Relaxed point defects in ZnP2 (P21/c)

Each is one defect in a periodic cell, named by the atoms that it adds and removes. Nearby atoms may have rearranged, and its site needn't be the most stable one. Unless it was free, the lattice is the bulk crystal's, which may come from another functional.

Mo in place of one P atom (MoP31Zn16, charge +1, atomic moments summing to 1.6 μB), loosely relaxed in r2SCAN:
48
Lattice="7.1996 0 7.3599 1.611 7.2639 -7.3591 -1.611 7.2639 7.3591" pbc="T T T"
P 1.676 5.466 -4.508
Zn 1.702 9.048 -4.543
P 3.042 7.137 -4.263
Zn 3.852 6.573 -2.053
P 5.765 7.866 -1.644
Zn 0.918 1.794 -0.788
P 0.856 5.379 -0.753
Zn 0.916 9.09 -0.74
P 0.814 12.563 -0.67
P 2.264 3.716 -0.537
P 2.158 7.105 -0.402
P 2.249 10.958 -0.365
P 6.561 7.453 0.366
Zn 3.133 4.311 1.59
P 2.992 6.699 1.617
Zn 3.108 11.583 1.734
P 5.053 3.082 2.07
Zn 4.916 7.962 2.061
P 5.043 10.348 2.118
P 0.047 5.397 2.822
Zn 0.125 9.002 2.967
P 1.407 3.706 3.082
P 1.454 7.023 3.176
P 1.378 11.006 3.259
P 5.847 3.527 4.078
P 5.848 10.73 4.128
P 5.881 7.423 4.216
Zn 7.169 5.479 4.439
P 7.252 9.081 4.453
Mo 1.045 5.2 5.053
P 2.142 11.439 5.276
Zn 3.405 5.762 5.53
Zn 4.05 3.145 5.667
Zn 4.099 10.232 5.708
P 4.383 7.82 5.774
P 0.546 7.015 6.922
P 5.085 7.447 7.826
P 4.901 3.517 7.898
P 4.959 10.739 7.891
Zn 6.218 5.426 8.042
P 6.316 1.856 8.071
P 6.41 9.133 8.18
Zn 6.131 12.731 8.151
P 1.378 6.702 8.952
Zn 3.301 7.962 9.372
P 4.102 7.419 11.576
Zn 5.399 5.469 11.818
P 5.523 9.049 11.82

Mo in place of one P atom (MoP31Zn16, charge -1), loosely relaxed in r2SCAN:
48
Lattice="7.1996 0 7.3599 1.611 7.2639 -7.3591 -1.611 7.2639 7.3591" pbc="T T T"
Zn 1.714 9.028 -4.588
P 1.677 5.429 -4.487
P 3.041 7.099 -4.238
Zn 3.883 6.518 -2.044
P 5.785 7.77 -1.652
Zn 0.885 1.743 -0.785
P 0.854 5.335 -0.743
Zn 0.944 9.04 -0.733
P 0.846 12.486 -0.665
P 2.261 3.668 -0.519
P 2.172 7.052 -0.417
P 2.271 10.894 -0.379
P 6.554 7.404 0.355
Zn 3.126 4.294 1.602
P 2.971 6.682 1.63
Zn 3.092 11.553 1.718
Zn 4.903 7.956 2.04
P 5.059 3.08 2.089
P 5.056 10.352 2.116
P 0.097 5.316 2.808
Zn 0.1 8.98 3.008
P 1.428 3.644 3.08
P 1.417 6.987 3.207
P 1.386 10.971 3.267
P 5.733 3.529 4.135
P 5.907 10.761 4.103
P 5.901 7.432 4.214
P 7.289 9.085 4.444
Zn 7.147 5.427 4.452
Mo 1.106 5.156 5.065
P 2.136 11.397 5.289
Zn 2.975 6.489 5.473
Zn 3.54 3.905 5.592
Zn 4.186 10.355 5.726
P 4.507 8.004 5.796
P 0.525 6.967 6.877
P 4.823 3.514 7.815
P 5.091 7.45 7.834
P 4.998 10.746 7.942
P 6.262 1.858 8.046
Zn 6.198 5.382 8.063
P 6.435 9.116 8.205
Zn 6.183 12.728 8.154
P 1.352 6.673 8.943
Zn 3.276 7.946 9.381
P 4.122 7.361 11.579
Zn 5.527 5.475 11.815
P 5.465 9.069 11.834

Mo in place of one P atom (MoP31Zn16, atomic moments summing to 0.8 μB), loosely relaxed in r2SCAN:
48
Lattice="7.1996 0 7.3599 1.611 7.2639 -7.3591 -1.611 7.2639 7.3591" pbc="T T T"
Zn 1.712 9.023 -4.582
P 1.689 5.436 -4.489
P 3.055 7.111 -4.259
Zn 3.893 6.528 -2.044
P 5.777 7.81 -1.649
Zn 0.9 1.748 -0.803
P 0.862 5.343 -0.737
Zn 0.946 9.044 -0.738
P 0.843 12.518 -0.686
P 2.27 3.674 -0.528
P 2.177 7.062 -0.396
P 2.255 10.914 -0.314
P 6.559 7.41 0.357
Zn 3.158 4.299 1.578
P 2.993 6.687 1.638
Zn 3.125 11.575 1.758
P 5.075 3.087 2.082
Zn 4.928 7.954 2.059
P 5.066 10.347 2.119
P 0.073 5.328 2.831
P 1.444 3.657 3.032
Zn 0.112 8.984 3.006
P 1.433 6.974 3.213
P 1.398 10.976 3.273
P 5.755 3.531 4.128
P 5.891 10.744 4.119
P 5.922 7.426 4.223
P 7.296 9.089 4.449
Zn 7.164 5.431 4.454
Mo 1.151 4.998 5.073
P 2.149 11.405 5.291
Zn 3.095 6.29 5.415
Zn 3.594 3.659 5.584
Zn 4.167 10.311 5.733
P 4.489 7.947 5.79
P 0.562 6.963 6.871
P 4.848 3.499 7.827
P 5.104 7.437 7.833
P 5.011 10.736 7.93
P 6.285 1.847 8.049
Zn 6.204 5.374 8.052
P 6.445 9.108 8.199
Zn 6.178 12.729 8.16
P 1.384 6.692 8.936
Zn 3.307 7.958 9.377
P 4.117 7.377 11.582
Zn 5.484 5.461 11.818
P 5.476 9.068 11.824

Mo in place of one P atom (MoP31Zn16, charge -3), loosely relaxed in r2SCAN:
48
Lattice="7.1996 0 7.3599 1.611 7.2639 -7.3591 -1.611 7.2639 7.3591" pbc="T T T"
P 1.629 5.54 -4.642
Zn 1.598 9.11 -4.497
P 2.965 7.215 -4.163
Zn 3.808 6.616 -1.996
P 5.829 7.789 -1.639
P 0.781 5.398 -0.835
Zn 0.804 9.346 -0.768
Zn 0.889 1.801 -0.737
Mo 1.907 11.975 -0.698
P 2.194 3.761 -0.535
P 2.051 7.167 -0.453
P 2.891 10.105 0.073
P 6.635 7.361 0.371
Zn 3.072 4.367 1.585
P 2.886 6.761 1.559
Zn 3.117 11.74 1.785
Zn 4.871 7.981 1.987
P 5.019 3.12 2.086
P 5.017 10.393 2.185
P -0.081 5.524 2.823
Zn 0.056 9.094 2.861
P 1.274 3.835 2.993
P 1.364 7.152 3.099
P 1.331 11.102 3.243
P 5.805 3.486 4.123
P 5.687 7.382 4.218
P 5.856 10.79 4.163
Zn 7.108 5.475 4.338
P 7.11 9.037 4.481
P 1.978 4.141 5.064
Zn 2.121 6.489 5.321
P 2.072 11.47 5.272
Zn 3.92 2.944 5.632
P 4.114 7.805 5.74
Zn 4.065 10.249 5.696
P 0.434 7.04 7.084
Zn 6.657 12.651 7.613
P 4.921 7.42 7.77
P 4.832 3.525 7.863
P 4.916 10.833 7.884
P 6.26 1.886 8.087
Zn 6.2 5.447 8.055
P 6.249 9.135 8.108
P 1.338 6.869 9.105
Zn 3.319 7.985 9.492
P 4.212 7.312 11.63
P 5.544 9.042 11.831
Zn 5.736 5.384 12.219

Mo in place of one P atom (MoP31Zn16, charge -2, atomic moments summing to 0.8 μB), loosely relaxed in r2SCAN:
48
Lattice="7.1996 0 7.3599 1.611 7.2639 -7.3591 -1.611 7.2639 7.3591" pbc="T T T"
P 1.624 5.52 -4.615
Zn 1.667 9.076 -4.466
P 3.017 7.168 -4.217
Zn 3.826 6.613 -2.027
P 5.793 7.865 -1.566
Zn 0.876 1.862 -0.79
Zn 0.839 9.278 -0.846
P 0.747 5.392 -0.691
P 2.213 3.767 -0.583
P 2.049 7.145 -0.481
P 2.91 10.336 -0.483
P 6.671 7.391 0.41
Zn 3.103 4.353 1.527
P 2.894 6.758 1.516
Zn 2.974 11.717 1.483
Zn 4.881 7.949 1.989
P 5.059 3.148 2.056
P 4.926 10.37 2.064
Zn 0.104 9.044 2.896
P 1.444 3.748 3.106
P 1.498 7.16 3.183
P 1.345 11.075 3.178
P 0.07 5.447 3.431
P 5.878 3.487 4.086
P 5.683 10.724 4.095
P 5.726 7.37 4.222
Zn 7.141 5.477 4.437
P 7.081 9.078 4.421
Zn 6.723 12.675 4.939
P 2.29 4.148 5.103
P 2.098 11.465 5.224
Zn 2.275 6.639 5.388
Zn 4.187 2.998 5.749
Zn 4.033 10.179 5.749
P 4.256 7.756 5.843
Mo 0.154 4.988 6.044
P 0.481 7.18 6.895
Zn 6.692 12.704 7.631
P 5.076 7.433 7.881
P 4.972 10.852 7.876
P 4.92 3.568 7.96
P 6.33 1.896 8.123
P 6.362 9.193 8.125
Zn 6.308 5.438 8.484
P 1.307 6.856 8.927
Zn 3.268 8.023 9.398
P 4.046 7.397 11.588
P 5.533 9.006 11.795

Mo in place of one P atom (MoP31Zn16, charge +2, atomic moments summing to 0.9 μB), loosely relaxed in r2SCAN:
48
Lattice="7.1996 0 7.3599 1.611 7.2639 -7.3591 -1.611 7.2639 7.3591" pbc="T T T"
P 1.586 5.62 -4.551
Zn 1.624 9.134 -4.507
P 2.994 7.265 -4.197
Zn 3.892 6.617 -2.036
P 5.846 7.831 -1.657
P 2.165 11.016 -0.979
Zn 0.913 1.861 -0.802
P 0.858 5.421 -0.828
Zn 0.888 9.053 -0.816
P 2.274 3.779 -0.656
P 2.181 7.139 -0.451
P 6.525 7.531 0.394
Mo 1.341 12.292 0.643
Zn 3.112 4.324 1.552
P 2.94 6.739 1.573
Zn 3.418 11.677 1.911
Zn 4.85 8.003 2.027
P 5.004 3.014 2.067
P 5.202 10.374 2.168
Zn 0.062 9.016 2.848
P 0.011 5.516 2.983
P 1.356 3.799 3.089
P 1.453 7.164 3.146
P 1.257 11.123 3.126
P 5.854 3.438 4.064
P 5.688 7.362 4.191
P 5.917 10.731 4.233
Zn 7.012 5.45 4.424
P 7.146 8.958 4.449
P 2.208 4.164 5.08
P 2.177 11.498 5.156
Zn 2.26 6.559 5.341
Zn 4.123 2.944 5.66
Zn 4.059 10.17 5.671
P 4.208 7.777 5.765
P 0.466 7.074 6.939
P 5.084 7.386 7.746
P 4.972 3.558 7.859
P 4.874 10.74 7.86
Zn 5.977 12.8 7.964
P 6.351 1.895 8.071
P 6.35 9.15 8.085
Zn 6.347 5.437 8.156
P 1.272 6.851 8.95
Zn 3.453 7.835 9.418
P 4.245 7.27 11.666
P 5.572 9.008 11.804
Zn 5.692 5.361 12.201
